Relaxed crystal structures

TiCuBe (Imma), relaxed in r2SCAN:
{"group": "Imma", "cell": {"a": 4.782, "b": 4.672, "c": 6.561}, "sites": [["Ti", "4e", 0, 0.25, 0.3728], ["Be", "4a", 0, 0, 0], ["Cu", "4d", 0.25, 0.25, 0.75]]}

TiCu2 (I4/mmm), relaxed in r2SCAN:
{"group": "I4/mmm", "cell": {"a": 3.133, "c": 8.055}, "sites": [["Ti", "2a", 0, 0, 0], ["Cu", "4e", 0, 0, 0.3268]]}
